Relaxed structures: ScSr on amorphous SiO2

The learned potential PET-MAD made the oxide and the electrode by melting and quenching. DFT then relaxed the atoms toward forces of 0.1 eV/Å.

A periodic stack of oxide and electrode (O68Sc15Si34Sr15), relaxed in r2SCAN:
132
Lattice="10.5 0 0 0 10.5 0 0 0 25.5408" pbc="T T T"
Si 2.088 7.714 0.199
O 6.324 8.134 0.28
O 8.837 9.098 0.291
O 1.686 6.167 0.515
Si 4.908 8.942 0.471
O 8.258 3.588 0.629
Si 2.844 2.904 0.84
O 6.334 1.797 1.125
Si 7.715 8.267 1.107
O 1.631 8.702 1.396
O 8.429 6.844 1.551
O 2.061 1.757 1.667
Si 7.68 2.499 1.704
O 3.525 3.912 1.92
O 8.781 1.346 2.04
O 4.704 9.236 2.052
O 7.248 8.866 2.554
Si 1.402 9.189 2.923
O 10.376 9.8 2.916
O 7.284 3.222 3.119
Si 8.617 6.55 3.12
Si 9.605 0.692 3.282
Si 1.851 1.515 3.254
Si 5.777 9.146 3.253
Si 3.483 3.967 3.536
O 2.285 10.457 3.483
O 0.305 1.714 3.694
O 9.573 5.316 3.731
O 2.753 5.35 3.947
O 7.189 6.358 3.883
O 1.867 7.926 3.85
O 6.021 0.037 4.019
O 9.481 7.637 4.047
O 2.714 2.623 4.067
O 4.958 3.89 4.165
O 5.165 8.098 4.304
O 8.607 0.534 4.544
Si 6.443 3.366 4.502
Si 2.309 6.666 4.772
Si 9.938 6.359 4.991
Si 7.104 0.506 5.152
O 6.493 2.015 5.397
Si 7.206 6.013 5.483
O 7.035 4.423 5.578
O 0.918 6.282 5.59
O 3.434 6.986 5.897
Si 4.835 8.009 5.952
O 8.731 6.298 6.119
O 6.162 6.902 6.338
O 6.98 10.214 6.522
Sr 4.714 0.498 7.326
Sr 7.724 8.403 8.011
Sr 10.089 3.213 8.34
Sr 2.955 6.517 8.657
Sc 2.797 2.881 10.461
Sr 0.642 10.006 10.539
Sr 6.473 5.04 10.688
Sc 10.412 6.238 10.795
Sr 6.265 0.672 11.091
Sc 0.032 3.269 11.854
Sc 4.149 7.855 12.206
Sc 8.002 8.191 12.341
Sc 2.555 5.206 12.403
Sc 8.905 5.483 13.387
Sc 0.829 7.581 13.625
Sr 2.517 1.004 13.777
Sr 5.344 3.363 13.998
Sr 9.001 1.195 14.374
Sc 6.295 6.58 14.433
Sc 5.601 9.345 14.523
Sc 0.888 4.502 14.989
Sc 3.417 6.728 15.055
Sc 8.652 7.975 15.475
Sc 8.11 4.66 16.139
Sr 2.262 9.384 17.094
Sr 6.515 0.769 17.466
Sr 3.698 3.99 17.532
Sc 6.168 7.526 17.757
Sr 0.167 6.398 18.178
Sr 9.862 1.95 18.759
O 3.519 10.454 18.953
O 1.073 8.433 19.057
O 7.602 1.948 19.388
O 5.562 6.641 19.441
Si 4.9 9.405 19.385
Si 8.047 8.601 19.5
O 2.999 2.396 19.844
O 4.46 4.41 19.893
O 9.366 9.658 19.946
O 5.855 0.188 19.991
O 1.158 0.403 20.091
Si 2.753 0.8 20.098
Si 0.449 9.346 20.194
Si 6.689 1.452 20.596
Si 5.087 5.755 20.642
Si 4.098 3.132 20.843
O 4.173 8.791 20.785
O 7.285 8.47 20.999
O 5.505 2.437 21.107
O 3.461 0.648 21.545
O 3.807 6.147 21.64
O 6.242 5.25 21.725
O 0.744 8.786 21.711
O 7.596 1.217 21.95
Si 4.041 9.717 22.108
O 3.415 3.621 22.217
Si 6.809 8.675 22.509
O 5.554 9.742 22.718
Si 3.471 5.12 22.871
O 6.204 7.344 23.179
Si 1.234 9.072 23.231
O 2.833 9.41 23.16
Si 6.204 5.747 23.295
O 8.153 9.041 23.327
Si 7.651 1.796 23.457
O 8.537 3.152 23.531
O 2.037 5.369 23.57
O 4.753 5.241 23.89
O 0.083 10.046 23.89
O 6.153 2.005 24.05
O 7.432 5.313 24.27
O 1.252 7.91 24.359
Si 9.041 9.846 24.391
O 8.395 0.812 24.506
Si 8.605 4.268 24.714
O 10.091 4.955 24.75
Si 1.213 5.055 24.948
O 5.036 10.397 25.315
Si 5.391 1.479 25.379
O 3.995 2.277 25.459
O 1.737 3.626 25.473
O 3.679 8.013 25.51

A periodic stack of oxide and electrode (O68Sc15Si34Sr15), relaxed in r2SCAN:
132
Lattice="10.5 0 0 0 10.5 0 0 0 25.9699" pbc="T T T"
O 3.892 0.85 0.244
O 1.375 6.417 0.568
O 2.765 4.179 0.98
O 5.446 9.334 1.007
Si 6.845 8.553 1.176
O 10.12 8.2 1.543
Si 4.413 10.464 1.487
O 7.978 9.652 1.57
Si 0.619 6.975 1.89
O 3.111 9.688 2.08
O 10.241 0.325 2.261
O 1.881 1.98 2.335
O 6.742 7.357 2.252
Si 9.39 9.441 2.305
Si 2.698 3.411 2.416
O 10.297 5.706 2.531
O 5.197 0.879 2.579
O 4.22 7.397 2.837
Si 0.465 1.541 3.033
O 1.648 7.607 2.972
O 10.121 2.961 3.061
O 4.147 3.186 3.068
Si 3.039 8.431 3.109
O 1.82 4.318 3.46
Si 0.196 4.441 3.457
Si 5.696 7.162 3.527
Si 4.959 1.958 3.774
O 9.098 9.037 3.843
O 5.721 5.853 4.376
O 6.308 2.487 4.502
O 5.974 8.495 4.468
O 0.687 1.011 4.571
O 3.121 9.093 4.586
O 3.933 1.223 4.821
O 10.271 4.748 4.992
Si 8.984 8.665 5.388
Si 3.616 10.304 5.546
O 9.047 7.038 5.58
O 7.751 4.561 5.728
Si 7.047 3.015 5.899
Si 9.097 5.43 5.934
Si 0.693 0.27 6.025
Si 6.04 8.603 6.128
O 10.364 9.326 6.072
O 7.698 9.239 6.203
O 8.264 2.028 6.303
O 4.92 9.874 6.413
O 2.258 0.028 6.456
Sr 5.227 5.519 6.628
Sr 1.187 3.537 6.926
O 5.933 3.225 7.028
O 0.134 1.287 7.14
O 9.8 5.361 7.39
Sr 0.814 7.332 7.762
Si 9.05 1.952 7.871
Sr 7.973 9.357 8.823
Sc 9.355 4.519 9.241
Sr 6.039 2.506 9.369
Sr 4.171 8.578 9.608
Sr 0.653 0.978 10.169
Sr 2.422 4.727 10.909
Sc 6.971 5.867 11.048
Sc 9.925 7.268 11.246
Sc 7.035 8.628 12.223
Sc 1.755 8.864 12.548
Sc 9.257 4.756 12.717
Sc 4.513 0.136 12.846
Sc 4.455 7.052 12.959
Sr 8.258 1.242 13.108
Sc 5.672 3.93 13.161
Sc 1.391 6.192 14.072
Sc 9.545 8.181 14.228
Sc 7.121 6.238 14.418
Sr 1.687 1.627 15.088
Sc 6.247 9.08 15.063
Sc 3.197 8.621 15.235
Sc 4.168 5.717 15.593
Sr 9.564 3.832 16.352
Sr 5.528 1.996 16.508
O 0.67 2.081 17.341
Sr 0.642 7.33 17.554
Sr 5.558 8.095 18.491
Si 0.997 1.996 18.898
O 5.349 2.385 18.891
O 2.561 2.375 19.189
Si 10.06 4.641 19.428
O 0.609 0.492 19.587
O 0.003 3.043 19.749
Si 4.054 2.446 19.847
O 8.344 4.409 19.864
Sr 7.602 1.882 19.977
O 5.867 5.964 20.038
O 0.073 8.281 20.048
Si 7.389 5.497 20.6
O 4.169 3.868 20.692
O 0.047 5.655 20.743
Si 0.382 9.827 20.676
O 8.27 6.856 20.782
O 4.115 1.216 20.905
Si 5.23 10.466 20.906
Si 9.894 7.1 21.04
Si 5.091 5.033 21.255
O 9.449 10.072 21.494
O 1.641 9.703 21.688
O 6.622 4.633 21.803
O 4.338 9.347 21.783
O 6.391 0.734 22.02
O 4.235 5.841 22.33
O 10.016 7.777 22.527
Si 2.944 9.346 22.609
Si 9.137 9.136 22.842
O 7.646 8.545 23.086
O 2.776 7.841 23.21
O 10.372 2.244 23.307
Si 6.314 0.943 23.637
Si 3.88 6.734 23.64
O 3.066 10.359 23.857
O 4.971 1.787 24.033
O 5.274 7.476 24.035
O 9.56 10.155 24.044
O 7.777 1.572 24.098
Si 9.381 1.278 24.258
Si 6.523 8.478 24.281
O 6.056 10.026 24.38
O 2.337 2.19 24.583
Si 0.803 2.689 24.634
Si 3.584 1.159 24.664
O 3.238 5.773 24.797
O 0.972 4.265 25.018
O 10.222 1.822 25.588
O 7.217 8.001 25.657
Si 2.109 5.16 25.812

A periodic stack of oxide and electrode (O68Sc15Si34Sr15), relaxed in r2SCAN:
132
Lattice="10.5 0 0 0 10.5 0 0 0 25.1212" pbc="T T T"
Si 2.422 5.292 0.124
O 2.645 9.294 0.137
O 0.52 1.831 0.459
O 0.878 5.416 0.644
Si 10.358 6.677 0.741
Si 1.194 9.351 0.854
Si 3.597 2.826 1.231
O 3.365 4.449 1.153
O 0.726 7.898 1.339
O 5.821 8.604 1.312
O 9.095 6.491 1.744
O 5.029 2.359 1.823
Si 1.015 1.493 1.987
O 1.268 10.386 2.079
O 2.429 2.244 2.19
O 6.606 0.281 2.6
Si 6.264 9.196 2.755
Si 5.774 1.635 3.092
O 10.422 1.897 3.072
Si 8.586 6.955 3.196
O 7.46 8.151 3.232
O 7.925 5.634 3.916
O 5.117 9.021 3.933
O 6.535 2.755 3.965
O 4.649 1.029 4.075
O 9.832 7.382 4.127
Si 9.801 1.879 4.588
O 2.422 5.124 4.58
O 9.562 3.517 4.825
O 8.549 1.003 4.905
Si 4.37 10.174 4.928
Si 8.54 4.696 5.141
O 2.734 10.353 5.091
O 4.828 4.163 5.333
Sr 5.731 6.659 5.378
O 0.52 1.339 5.577
O 2.776 2.549 5.64
Si 6.115 2.983 5.634
Si 3.23 4.068 5.562
O 3.572 7.357 5.655
Si 2.434 6.298 5.783
Si 9.954 7.248 5.752
Si 2.073 1.109 5.917
O 7.248 4.255 6.004
O 9.229 5.808 6.146
O 1.023 7.01 6.156
O 5.043 10.102 6.387
O 9.427 8.502 6.543
Sr 7.697 10.363 6.75
O 2.827 5.031 6.888
O 2.237 0.73 7.493
Sr 0.883 9.063 7.913
Sc 4.193 0.094 8.275
Sr 8.061 5.191 8.524
Sr 0.896 2.2 9.106
Sr 3.869 5.137 9.178
Sc 6.089 7.933 9.511
Si 3.359 8.489 9.777
Sc 6.562 2.019 10.044
Sc 8.441 10.084 10.808
Sr 0.259 6.85 11.227
Sc 5.218 9.922 11.315
Sc 4.107 2.5 11.551
Sc 3.915 7.034 12.026
Sc 6.051 4.77 12.199
Sc 7.356 7.598 12.204
Sr 9.533 3.129 12.405
Sr 1.758 10.402 12.491
Sc 2.479 4.352 13.113
Sr 6.609 1.215 13.931
Sc 9.373 9.12 14.262
Sc 8.732 6.019 14.601
Sc 1.336 6.754 14.575
Si 9.657 1.277 15.012
Sr 5.274 7.759 15.182
Sc 0.246 3.713 15.989
Sr 4.002 3.921 16.421
Sr 1.605 0.048 16.529
Sc 10.393 7.251 17.038
Sr 7.754 3.747 17.452
Sr 8.31 10.203 17.579
O 10.165 3.352 18.028
O 5.371 2.992 18.103
O 0.151 9.284 18.106
O 7.497 1.607 18.624
Si 6.009 1.932 19.122
O 5.161 0.503 19.309
O 0.143 7.127 19.408
Si 10.471 3.581 19.563
Si 0.051 8.782 19.622
O 1.214 4.668 19.723
O 9.078 9.268 20.145
O 9.209 4.312 20.395
Si 1.037 6.121 20.387
O 0.344 2.259 20.476
O 3.882 9.07 20.624
O 6.11 2.566 20.653
O 2.442 6.862 20.662
O 1.227 9.179 20.663
Si 5.117 10.104 20.657
O 6.505 9.235 20.78
Si 2.554 8.39 21.215
Si 8.011 9.273 21.383
O 0.18 5.983 21.758
O 4.925 0.615 21.92
Si 9.535 4.824 21.931
Si 5.557 2.126 22.09
Si 0.582 2.311 22.09
O 8.151 0.113 22.257
O 8.373 7.999 22.291
O 2.16 2.432 22.367
O 4.537 3.249 22.628
O 10.206 3.556 22.684
O 8.332 5.471 22.802
O 2.512 8.354 22.819
O 0.166 1.026 22.96
O 6.658 1.976 23.27
Si 3.152 3.111 23.431
Si 8.386 6.948 23.514
Si 7.531 0.684 23.65
O 2.489 4.528 23.82
O 4.807 8.363 24.009
Si 3.235 8.179 24.25
O 9.74 6.999 24.401
O 6.764 9.981 24.395
Si 10.253 0.878 24.516
O 7.142 7.32 24.486
O 8.683 1.18 24.648
O 3.425 2.287 24.815
Si 6.159 8.566 24.848
O 0.071 9.845 24.913
O 3.003 6.759 24.964

A periodic stack of oxide and electrode (O68Sc15Si34Sr15), relaxed in r2SCAN:
132
Lattice="10.5 0 0 0 10.5 0 0 0 24.7445" pbc="T T T"
Si 1.861 2.534 0.081
Si 7.794 4.255 0.288
O 6.526 5.24 0.31
O 3.956 9.008 0.301
O 0.435 2.965 0.743
O 9.138 4.972 0.831
Si 5.076 5.665 0.871
O 8.63 9.338 1.08
O 3.009 2.602 1.19
O 7.554 2.955 1.223
O 1.18 5.363 1.408
Si 10.449 4.309 1.489
O 5.132 7.089 1.651
O 0.025 7.724 1.824
Si 4.011 8.258 1.763
O 4.588 4.541 1.903
O 2.614 7.499 2.062
O 5.346 2.01 2.226
Si 1.227 6.749 2.231
Si 9.723 9.061 2.24
Si 4.095 3.057 2.296
O 0.257 10.281 2.473
Si 6.859 2.454 2.592
O 4.216 9.283 2.978
O 10.133 4.091 3.076
O 7.781 1.302 3.291
O 6.702 3.646 3.705
O 9.005 8.854 3.663
O 1.572 1.627 3.782
O 3.568 3.166 3.814
O 1.018 6.264 3.796
O 7.845 6.461 3.787
Si 0.763 0.242 3.955
O 6.472 8.853 4.011
Si 0.293 4.868 4.335
Si 7.782 8.036 4.292
Si 4.958 9.274 4.445
Si 8.444 1.254 4.79
Si 2.36 2.651 4.78
O 9.935 0.705 4.857
O 1.459 9.659 4.867
O 5.029 0.303 5.024
O 1.407 3.98 5.043
Si 6.997 3.523 5.296
Si 8.222 6.013 5.335
O 8.441 2.772 5.387
O 9.708 5.38 5.423
O 4.408 8.295 5.563
Sr 2.165 7.546 5.727
O 7.492 0.437 5.822
O 8.085 7.565 5.871
O 7.139 4.987 5.957
O 5.903 2.593 6.061
Si 5.961 0.926 6.2
O 2.696 2.054 6.21
Sr 0.97 0.372 7.059
O 5.569 0.601 7.709
Sr 4.941 8.65 8.037
Sr 3.995 2.711 8.145
Si 1.904 8.371 8.599
Sr 9.656 7.506 9.853
Sr 7.037 0.783 9.987
Sr 3.078 6.214 10.526
Sr 2.133 0.099 10.726
Sr 10.341 3.369 12.043
Sc 6.872 8.162 12.208
Sc 6.717 4.914 12.324
Sc 3.933 3.099 12.665
Sc 9.504 9.995 12.891
Sc 4.601 10.106 13.035
Sc 6.735 1.984 13.267
Sc 1.653 8.236 13.386
Sc 9.275 6.771 13.478
Sc 4.581 6.728 13.71
Sc 1.775 0.616 14.426
Sc 7.093 10.031 14.864
Sc 5.537 4.189 15.412
Sc 4.609 1.42 15.511
Sc 10.374 8.937 15.693
Sr 1.864 5.251 15.791
Sc 3.83 8.84 15.762
Sr 8.791 2.914 15.934
Sr 7.171 7.038 16.17
O 6.963 4.709 16.992
Si 4.176 2.834 17.667
Sr 2.264 0.227 18.254
Sr 6.327 0.288 18.304
Si 6.65 4.346 18.519
O 2.633 2.684 18.615
O 1.819 5.184 18.568
O 10.429 3.296 18.783
O 5.104 3.961 18.843
O 7.743 3.123 18.859
Sr 3.828 6.382 18.875
Si 1.516 3.745 19.151
O 6.927 5.692 19.494
Si 9.139 2.787 19.62
O 9.233 1.156 19.746
O 9.038 7.295 19.71
O 0.466 9.501 19.679
Si 10.108 8.264 20.44
Si 7.758 6.641 20.517
Si 10.139 0.153 20.62
O 1.508 3.505 20.785
O 8.995 3.32 21.116
O 6.912 7.88 21.185
O 9.254 9.44 21.265
O 0.46 7.411 21.521
O 0.549 0.881 21.754
O 8.309 5.778 21.765
O 2.653 5.391 22.056
Si 1.55 4.201 22.217
Si 9.003 4.415 22.285
O 5.209 9.654 22.514
Si 6.574 8.693 22.555
O 0.054 4.681 22.659
O 3.534 7.701 22.7
Si 0.618 7.841 23.094
O 1.375 9.275 23.104
Si 0.791 0.263 23.265
Si 2.958 6.336 23.325
O 7.644 9.604 23.314
O 2.142 3.413 23.498
O 8.132 3.826 23.508
Si 4.528 8.607 23.586
O 5.919 7.705 23.696
O 9.678 8.029 23.794
O 1.504 6.776 23.917
O 9.859 0.202 23.996
O 1.801 1.043 24.219
Si 8.928 9.407 24.237
O 3.949 5.736 24.433

A periodic stack of oxide and electrode (O68Sc15Si34Sr15), relaxed in r2SCAN:
132
Lattice="10.5 0 0 0 10.5 0 0 0 25.758" pbc="T T T"
O 1.548 2.212 0.193
Si 0.545 3.49 0.414
O 5.199 8.211 0.432
O 7.585 10.332 0.371
O 1.074 10.131 0.651
O 1.087 4.977 0.763
Si 5.719 5.354 1.047
O 0.715 7.517 0.964
O 4.263 6.069 1.496
O 9.989 3.062 1.572
Si 1.368 8.849 1.595
O 6.918 6.273 1.687
Si 4.359 7.731 1.708
O 2.936 8.47 1.728
O 6.045 4.101 2.042
Si 7.802 10.447 1.973
O 9.367 0.229 2.3
O 6.932 1.167 2.617
O 7.335 9.087 2.716
O 8.726 4.853 2.926
Si 7.118 5.13 2.912
Si 9.703 3.602 3.087
O 0.774 9.174 3.07
O 5.021 7.893 3.158
Si 10.478 0.04 3.467
O 1.099 1.25 3.46
O 0.742 3.883 3.687
Sr 3.324 5.167 3.734
Si 6.231 8.748 3.888
Si 6.341 1.091 4.141
O 9.059 2.581 4.155
O 6.488 5.352 4.313
O 5.533 10.186 4.269
O 5.248 2.25 4.408
Si 1.268 2.513 4.476
O 2.815 2.929 4.78
O 9.781 0.073 4.941
O 6.858 8.104 5.181
O 7.502 1.069 5.276
Si 9.162 1.568 5.52
Si 4.216 2.543 5.623
O 0.39 2.229 5.787
Sr 6.15 6.103 6.422
O 4.685 3.797 6.511
O 3.924 1.346 6.663
Sr 7.86 9.475 6.885
O 8.965 1.595 7.171
Sc 3.919 10.082 7.765
Sr 0.935 2.119 8.188
O 7.074 7.551 8.22
Sc 4.811 2.641 8.34
Sr 3.02 6.317 8.555
Si 5.676 8.318 8.885
Sc 8.099 1.963 9.041
Si 5.898 0.269 9.405
Sr 7.323 5.899 9.978
Sr 0.844 8.752 10.326
Sc 3.303 0.758 10.753
Sc 3.147 3.841 10.916
Sc 0.22 4.797 11.117
Sc 5.842 2.315 11.324
Sc 4.495 8.477 11.251
Sr 7.983 9.848 11.588
Sc 0.547 1.786 11.999
Sc 8.433 3.403 12.64
Sc 2.143 6.295 12.804
Sc 9.509 6.678 13.284
Sr 5.62 5.818 13.396
Sc 2.239 9.685 13.483
Sc 3.271 2.506 13.577
Sc 0.358 3.996 14.54
Sr 5.643 10.067 14.53
Sr 9.751 0.574 15.144
Sr 7.231 3.665 16.169
Sr 2.683 5.958 16.463
Sr 2.801 1.447 16.902
Sr 9.576 6.951 17.022
Si 0.024 3.658 17.332
O 7.628 5.415 17.722
O 1.382 7.138 18.093
O 1.338 2.874 18.305
O 9.617 4.126 18.789
Si 8.301 5.049 19.118
Si 1.922 7.199 19.583
O 2.447 0.929 19.732
O 8.847 6.507 19.72
Si 1.41 2.261 19.797
O 2.94 5.901 19.858
O 2.639 8.678 19.897
O 9.578 9.022 19.937
O 10.468 1.472 20.029
O 7.262 4.387 20.206
Si 9.969 10.498 20.606
O 0.734 7.051 20.686
Si 9.69 7.521 20.66
Si 2.341 10.069 20.677
O 2.075 3.441 20.767
O 4.66 4.081 20.923
Si 3.139 4.716 20.984
O 8.556 0.348 21.294
Si 6.236 3.833 21.329
O 0.845 10.054 21.359
O 6.634 2.248 21.596
O 3.285 10.272 21.979
O 9.171 7.46 22.191
Si 7.889 1.452 22.257
O 2.909 5.531 22.404
O 9.068 2.503 22.689
O 6.457 4.584 22.74
O 2.201 8.181 23.085
Si 2.993 6.78 23.441
Si 2.681 9.73 23.392
O 7.557 0.673 23.643
O 4.539 7.224 23.715
Si 9.078 7.268 23.8
O 1.582 0.267 23.984
O 6.404 8.991 24.073
Si 7.054 4.828 24.211
O 7.902 6.209 24.163
Si 9.23 2.704 24.289
O 8.891 8.783 24.398
O 10.394 6.593 24.462
O 3.867 9.652 24.488
Si 4.999 8.499 24.612
Si 7.668 9.849 24.593
O 7.861 3.494 24.74
O 10.39 3.745 24.702
O 2.423 6.358 24.895
O 9.833 1.295 24.967
O 5.807 5.054 25.237
Si 0.885 0.83 25.339
Si 0.985 6.359 25.627

A periodic stack of oxide and electrode (O68Sc15Si34Sr15), relaxed in r2SCAN:
132
Lattice="10.5 0 0 0 10.5 0 0 0 24.3429" pbc="T T T"
Si 6.326 4.756 0.364
O 5.148 9.4 0.424
Si 3.815 10.366 0.531
O 8.774 2.44 0.555
Si 3.559 5.817 0.556
O 7.765 9.675 0.594
Si 10.442 6.925 0.715
O 2.744 4.428 0.756
O 0.41 5.384 0.838
O 2.587 9.38 0.876
O 5.067 5.509 1.032
O 8.841 6.925 0.955
O 0.736 2.716 1.237
Si 1.306 4.218 1.49
O 7.46 4.686 1.526
O 3.83 1.037 1.667
O 3.092 6.9 1.684
Si 9.817 2.085 1.766
O 0.664 7.866 1.821
O 9.828 0.427 1.857
Si 2.225 8.275 1.997
Si 8.405 10.119 2.034
Si 8.181 5.997 2.116
O 5.85 2.71 2.368
O 7.424 0.66 2.758
Si 4.435 2.002 2.798
O 7.076 6.837 2.98
O 1.381 4.359 3.111
O 9.41 5.667 3.104
O 8.614 8.938 3.142
O 9.434 2.692 3.197
O 3.531 3.154 3.433
Si 6.649 1.827 3.511
O 2.623 8.725 3.464
Sr 4.512 7.08 3.918
O 5.187 1.149 4.029
Si 7.641 7.972 4.075
Si 2.091 3.344 4.184
O 1.551 1.923 4.614
O 7.392 2.596 4.686
Si 9.597 5.816 4.705
O 6.317 8.596 4.668
Sr 1.038 10.098 4.734
Si 9.098 2.708 4.903
O 8.623 7.105 5.094
O 0.564 6.334 5.214
O 9.264 4.367 5.32
O 2.163 4.238 5.578
O 3.232 6.64 5.901
Si 1.878 5.799 6.076
Sr 5.194 10.154 6.142
Sr 1.345 2.397 7.267
O 1.478 5.925 7.638
Si 2.215 9.842 7.74
Sr 10.108 7.818 7.788
Sc 3.358 7.42 8.024
Sr 5.203 3.984 8.142
Sr 8.241 0.972 8.402
Sc 6.665 8.129 9.47
Sc 4.372 10.496 9.586
Sc 1.47 5.446 9.732
Sc 1.018 0.166 10.137
Sr 8.22 4.767 10.588
Sc 3.178 2.951 10.86
Sc 4.523 6.003 11.108
Sc 2.641 8.301 11.074
Sc 9.984 7.711 11.252
Sc 6.101 1.815 11.47
Sc 8.466 10.234 11.608
Sc 5.661 9.012 12.153
Sc 3.513 0.428 12.72
Sr 0.044 2.754 12.818
Sc 1.637 5.901 12.837
Sc 3.793 7.708 14.085
Sr 4.357 3.862 14.188
Sr 7.749 6.789 14.154
Sr 0.616 9.412 14.268
Sr 7.096 0.538 15.069
Sr 1.375 5.959 16.647
O 6.684 0.542 17.55
Sr 4.592 9.807 17.61
O 9.031 1.41 18.455
Si 7.426 1.156 18.816
O 1.381 1.504 18.788
Si 6.832 7.897 18.754
O 6.287 6.361 19.094
O 4.097 2.045 19.164
O 6.694 2.572 19.241
O 1.144 5.368 19.341
Si 10.327 1.614 19.379
Si 2.64 1.741 19.825
O 5.594 8.969 19.755
Si 5.306 2.802 20.017
O 10.205 3.134 20.002
O 4.963 4.374 20.126
O 7.838 8.244 20.131
O 7.358 0.34 20.245
Si 0.952 4.057 20.411
O 10.327 0.503 20.534
Si 5.953 5.617 20.465
O 2.221 3.079 20.653
Si 1.288 6.362 20.696
O 2.936 0.458 20.766
O 2.829 6.724 20.837
Si 6.846 9.38 20.754
O 0.382 7.661 20.955
O 7.282 4.966 21.152
O 5.279 2.202 21.548
O 5.278 6.647 21.54
O 0.856 5.094 21.669
Si 3.837 7.173 22.014
Si 10.39 0.191 22.1
O 8.789 6.804 22.223
O 3.639 8.772 22.157
Si 2.869 10.193 22.191
Si 9.944 7.888 22.281
O 7.714 2.254 22.42
O 6.619 9.371 22.402
O 9.406 9.423 22.372
Si 8.08 5.409 22.483
O 1.306 10.062 22.528
O 10.157 1.603 22.87
Si 6.176 2.238 22.891
O 9.122 4.251 22.991
Si 8.996 2.657 23.304
O 3.507 0.531 23.422
O 3.458 6.445 23.423
O 6.967 5.732 23.605
O 0.313 7.53 23.61
O 6.108 0.973 23.869
O 5.818 3.467 23.884
Si 6.48 9.907 23.94

A periodic stack of oxide and electrode (O68Sc15Si34Sr15), relaxed in r2SCAN:
132
Lattice="10.5 0 0 0 10.5 0 0 0 26.0694" pbc="T T T"
O 0.835 5.724 0.022
Si 7.815 9.32 0.135
O 7.266 7.811 0.388
O 2.538 7.643 0.516
O 5.781 5.593 0.749
Si 3.756 8.647 0.865
Si 5.482 4.04 1.055
O 6.936 3.338 1.222
O 9.576 4.154 1.153
Si 0.531 4.861 1.347
Si 6.291 6.988 1.382
O 8.405 9.919 1.506
O 1.793 3.863 1.556
O 4.965 7.882 1.618
O 3.319 9.847 1.834
Si 8.373 3.432 1.976
O 8.882 1.937 2.233
O 4.445 3.858 2.295
O 2.808 1.758 2.624
Si 2.916 3.362 2.616
Si 8.854 0.404 2.691
O 0.423 5.79 2.659
O 7.133 6.659 2.731
Si 3.226 0.289 3.128
O 10.336 10.482 3.145
O 8.09 4.241 3.36
Si 7.741 5.726 3.912
O 0.545 8.05 3.884
O 7.852 0.287 3.954
O 4.619 0.43 3.962
O 2.563 3.963 4.06
Si 0.196 6.497 4.082
Si 0.652 9.612 4.229
O 2.176 10.123 4.159
O 9.122 6.343 4.508
O 5.252 7.892 4.724
O 6.576 5.588 5.061
O 1.214 5.883 5.194
Si 2.479 4.867 5.379
Si 7.56 0.417 5.524
Si 4.696 0.832 5.539
O 3.891 5.692 5.547
Si 5.294 6.458 5.548
O 0.059 9.807 5.717
O 6.242 1.377 5.799
O 3.551 1.848 5.931
O 7.143 9.417 6.028
Si 5.668 8.748 6.07
O 0.897 1.747 6.325
O 8.769 1.094 6.365
O 4.605 9.926 6.412
Si 10.335 0.589 6.726
O 2.278 3.96 6.702
O 5.626 7.339 6.973
Si 2.333 2.255 7.069
O 10.422 0.07 8.215
Sr 7.125 2.833 8.179
Sr 0.451 8.308 8.882
Sr 2.771 4.489 9.233
Sr 6.36 7.183 9.45
Sr 3.917 0.531 9.639
Sr 10.291 1.222 10.314
Sr 9.525 5.12 11.165
Sc 7.04 0.068 11.495
Sr 5.579 3.799 11.943
Sc 2.209 6.861 12.197
Sc 9.611 8.452 12.303
Sc 2.154 9.941 12.365
Sc 5.111 8.189 12.701
Sr 1.916 3.084 13.417
Sc 4.839 0.472 13.831
Sr 8.466 2.46 14.111
Sc 7.494 6.48 14.149
Sc 7.565 9.557 14.305
Sc 3.988 5.805 14.736
Sc 0.352 6.702 14.682
Sc 2.873 8.557 14.86
Sc 0.231 10.082 14.898
Sc 5.577 8.275 16.03
Sc 6.665 0.676 16.64
Si 9.302 0.698 16.817
Sc 8.806 8.398 16.832
Sr 3.066 1.237 16.939
Sr 10.301 3.616 17.383
Sr 6.484 4.605 17.401
O 9.711 7.346 18.361
O 8.558 4.924 18.501
Sr 1.399 8.486 18.528
Si 9.366 6.068 19.26
O 3.047 0.808 19.403
O 1.361 2.918 19.638
O 0.354 5.341 19.677
Sr 5.443 1.254 20.064
O 0.267 9.405 20.312
Si 2.233 1.716 20.406
Si 0.586 4.024 20.579
O 8.745 6.484 20.7
O 9.664 3.391 20.945
O 3.392 2.619 21.246
O 7.151 2.79 21.348
O 9.142 0.818 21.452
O 1.261 1.049 21.523
Si 0.051 10.401 21.483
Si 8.742 2.329 21.713
O 1.442 4.225 21.944
O 6.774 7.682 21.897
Si 8.051 6.689 22.108
O 4.003 7.781 22.173
Si 2.957 3.782 22.316
O 3.848 5.135 22.256
O 7.468 5.261 22.65
Si 7.167 3.694 22.789
Si 5.513 8.022 22.823
O 10.446 9.688 22.952
Si 3.812 6.468 23.177
O 9.062 7.362 23.182
O 8.517 2.873 23.266
O 5.717 9.51 23.401
O 5.819 3.413 23.589
O 3.185 3.16 23.792
O 5.246 6.812 23.931
Si 9.865 8.566 23.934
O 2.595 6.39 24.215
Si 4.612 2.757 24.443
O 4.742 1.162 24.465
O 0.607 7.963 24.768
Si 5.314 10.209 24.81
O 8.886 9.269 25.019
Si 1.647 6.943 25.42
O 4.196 9.294 25.517
O 6.604 10.311 25.767
O 4.682 3.357 25.915
